Relaxed structures: Mg6Ga5N

In Mg6Ga5N, one Ga atom in 10 (10-fold site) was replaced by Al or Si. All runs used one cell of 24 atoms, in which the atoms and the lattice relaxed.

Mg6Ga5N (R-3c), relaxed in PBEsol:
{"group": "R-3c", "cell": {"a": 6.522, "c": 34.97}, "sites": [["Ga", "12c", 0, 0, 0.187], ["Ga", "18e", 0, 0.2361, 0.25], ["Mg", "36f", 0.0254, 0.4449, 0.7014], ["N", "6b", 0, 0, 0]]}

Mg6Ga5N (R-3c), relaxed in r2SCAN+SOC:
{"group": "R-3c", "cell": {"a": 6.546, "c": 34.776}, "sites": [["Ga", "12c", 0, 0, 0.1869], ["Ga", "18e", 0, 0.2346, 0.75], ["Mg", "36f", 0.0264, 0.4446, 0.2014], ["N", "6b", 0, 0, 0]]}

Mg6Ga5N (R-3c), relaxed in HSE06:
{"group": "R-3c", "cell": {"a": 6.579, "c": 35.095}, "sites": [["Ga", "12c", 0, 0, 0.1868], ["Ga", "18e", 0, 0.2349, 0.75], ["Mg", "36f", 0.0283, 0.4469, 0.2012], ["N", "6b", 0, 0, 0]]}

Al substituting for Ga (10-fold site) in Mg6Ga5N (R-3c), 1 in 10, relaxed in r2SCAN:
{"group": "C2", "cell": {"a": 11.303, "b": 6.619, "c": 12.183, "beta": 108.12}, "sites": [["Al", "2a", 0, 0.9751, 0], ["Ga", "2b", 0, 0.0176, 0.5], ["Ga", "4c", 0.0648, 0.2509, 0.6898], ["Ga", "4c", 0.066, 0.7496, 0.1903], ["Ga", "4c", 0.118, 0.3669, 0.5005], ["Ga", "4c", 0.1183, 0.6323, 0.0003], ["Mg", "4c", 0.0602, 0.68, 0.6446], ["Mg", "4c", 0.0621, 0.3221, 0.1458], ["Mg", "4c", 0.1724, 0.9448, 0.8525], ["Mg", "4c", 0.1725, 0.0563, 0.3528], ["Mg", "4c", 0.2403, 0.4885, 0.8529], ["Mg", "4c", 0.2428, 0.5118, 0.355], ["N", "4c", 0.2488, 0.7506, 0.7491]]}

Al substituting for Ga (10-fold site) in Mg6Ga5N (R-3c), 1 in 10, relaxed in PBEsol:
{"group": "C2", "cell": {"a": 11.268, "b": 6.584, "c": 12.245, "beta": 107.98}, "sites": [["Al", "2b", 0, 0.4779, 0.5], ["Ga", "2a", 0, 0.5157, 0], ["Ga", "4c", 0.0641, 0.7507, 0.1893], ["Ga", "4c", 0.0654, 0.2497, 0.6897], ["Ga", "4c", 0.1186, 0.8672, 0.0005], ["Ga", "4c", 0.1192, 0.1321, 0.5004], ["Mg", "4c", 0.0596, 0.1812, 0.1443], ["Mg", "4c", 0.0617, 0.8211, 0.6458], ["Mg", "4c", 0.173, 0.4458, 0.3529], ["Mg", "4c", 0.1732, 0.5549, 0.8534], ["Mg", "4c", 0.2396, 0.9874, 0.353], ["Mg", "4c", 0.2422, 0.0127, 0.8552], ["N", "4c", 0.2488, 0.2504, 0.2491]]}

Al substituting for Ga (10-fold site) in Mg6Ga5N (R-3c), 1 in 10, relaxed in r2SCAN+SOC:
{"group": "C2", "cell": {"a": 11.299, "b": 6.62, "c": 12.181, "beta": 108.12}, "sites": [["Al", "2a", 0, 0.975, 0], ["Ga", "2b", 0, 0.0176, 0.5], ["Ga", "4c", 0.0648, 0.2508, 0.6899], ["Ga", "4c", 0.0661, 0.7497, 0.1904], ["Ga", "4c", 0.1177, 0.3674, 0.5004], ["Ga", "4c", 0.1182, 0.632, 0.0002], ["Mg", "4c", 0.0601, 0.6802, 0.6446], ["Mg", "4c", 0.062, 0.3219, 0.1458], ["Mg", "4c", 0.1725, 0.9446, 0.8526], ["Mg", "4c", 0.1727, 0.0564, 0.353], ["Mg", "4c", 0.2403, 0.4885, 0.8529], ["Mg", "4c", 0.2428, 0.5118, 0.355], ["N", "4c", 0.2488, 0.7505, 0.7491]]}

Al substituting for Ga (10-fold site) in Mg6Ga5N (R-3c), 1 in 10, relaxed in HSE06:
{"group": "C2", "cell": {"a": 11.329, "b": 6.669, "c": 12.279, "beta": 108.12}, "sites": [["Al", "2b", 0, 0.4758, 0.5], ["Ga", "2a", 0, 0.5178, 0], ["Ga", "4c", 0.0658, 0.7508, 0.1901], ["Ga", "4c", 0.067, 0.2497, 0.6903], ["Ga", "4c", 0.1182, 0.8668, 0.0006], ["Ga", "4c", 0.1187, 0.133, 0.5004], ["Mg", "4c", 0.0607, 0.181, 0.1449], ["Mg", "4c", 0.0624, 0.8207, 0.6457], ["Mg", "4c", 0.1731, 0.4436, 0.3518], ["Mg", "4c", 0.1732, 0.5572, 0.852], ["Mg", "4c", 0.2401, 0.9916, 0.3527], ["Mg", "4c", 0.2422, 0.0084, 0.8544], ["N", "4c", 0.2489, 0.2504, 0.2493]]}

Si substituting for Ga (10-fold site) in Mg6Ga5N (R-3c), 1 in 10, relaxed in r2SCAN:
{"group": "C2", "cell": {"a": 11.514, "b": 6.467, "c": 12.107, "beta": 108.34}, "sites": [["Ga", "2b", 0, 0.0146, 0.5], ["Ga", "4c", 0.0596, 0.7555, 0.1914], ["Ga", "4c", 0.0604, 0.25, 0.691], ["Ga", "4c", 0.1157, 0.6266, 0.9982], ["Ga", "4c", 0.1166, 0.3692, 0.4996], ["Mg", "4c", 0.0623, 0.3146, 0.1458], ["Mg", "4c", 0.0655, 0.6832, 0.647], ["Mg", "4c", 0.1749, 0.9461, 0.8563], ["Mg", "4c", 0.1751, 0.0568, 0.3572], ["Mg", "4c", 0.2431, 0.5215, 0.353], ["Mg", "4c", 0.2461, 0.4798, 0.8534], ["N", "4c", 0.2482, 0.2515, 0.2489], ["Si", "2a", 0, 0.9753, 0]]}

Si substituting for Ga (10-fold site) in Mg6Ga5N (R-3c), 1 in 10, relaxed in PBEsol:
{"group": "C2", "cell": {"a": 11.486, "b": 6.444, "c": 12.148, "beta": 108.16}, "sites": [["Ga", "2b", 0, 0.0137, 0.5], ["Ga", "4c", 0.0596, 0.755, 0.1913], ["Ga", "4c", 0.0608, 0.2496, 0.6909], ["Ga", "4c", 0.1163, 0.6259, 0.9981], ["Ga", "4c", 0.1166, 0.3711, 0.499], ["Mg", "4c", 0.0619, 0.3134, 0.1454], ["Mg", "4c", 0.0652, 0.6839, 0.647], ["Mg", "4c", 0.1752, 0.9474, 0.8568], ["Mg", "4c", 0.1753, 0.0556, 0.3574], ["Mg", "4c", 0.2427, 0.5218, 0.3532], ["Mg", "4c", 0.2457, 0.4798, 0.854], ["N", "4c", 0.2482, 0.2515, 0.2488], ["Si", "2a", 0, 0.9762, 0]]}

Si substituting for Ga (10-fold site) in Mg6Ga5N (R-3c), 1 in 10, relaxed in r2SCAN+SOC:
{"group": "C2", "cell": {"a": 11.51, "b": 6.468, "c": 12.107, "beta": 108.34}, "sites": [["Ga", "2b", 0, 0.0146, 0.5], ["Ga", "4c", 0.0596, 0.7554, 0.1913], ["Ga", "4c", 0.0604, 0.2501, 0.6909], ["Ga", "4c", 0.1158, 0.6269, 0.9983], ["Ga", "4c", 0.1167, 0.3689, 0.4997], ["Mg", "4c", 0.0622, 0.3147, 0.1457], ["Mg", "4c", 0.0654, 0.6832, 0.6469], ["Mg", "4c", 0.1748, 0.9462, 0.8562], ["Mg", "4c", 0.175, 0.0567, 0.3571], ["Mg", "4c", 0.243, 0.5213, 0.353], ["Mg", "4c", 0.246, 0.48, 0.8534], ["N", "4c", 0.2482, 0.2515, 0.2489], ["Si", "2a", 0, 0.9754, 0]]}

Si substituting for Ga (10-fold site) in Mg6Ga5N (R-3c), 1 in 10, relaxed in HSE06:
{"group": "C2", "cell": {"a": 11.665, "b": 6.461, "c": 12.189, "beta": 108.4}, "sites": [["Ga", "2b", 0, 0.0135, 0.5], ["Ga", "4c", 0.0576, 0.7564, 0.1924], ["Ga", "4c", 0.0587, 0.2497, 0.6916], ["Ga", "4c", 0.1149, 0.6257, 0.9975], ["Ga", "4c", 0.1159, 0.3703, 0.4992], ["Mg", "4c", 0.0644, 0.3112, 0.1464], ["Mg", "4c", 0.0685, 0.6853, 0.6483], ["Mg", "4c", 0.1768, 0.9454, 0.8569], ["Mg", "4c", 0.1769, 0.0582, 0.3578], ["Mg", "4c", 0.2432, 0.5227, 0.3517], ["Mg", "4c", 0.2471, 0.479, 0.8526], ["N", "4c", 0.2479, 0.2517, 0.2487], ["Si", "2a", 0, 0.9754, 0]]}
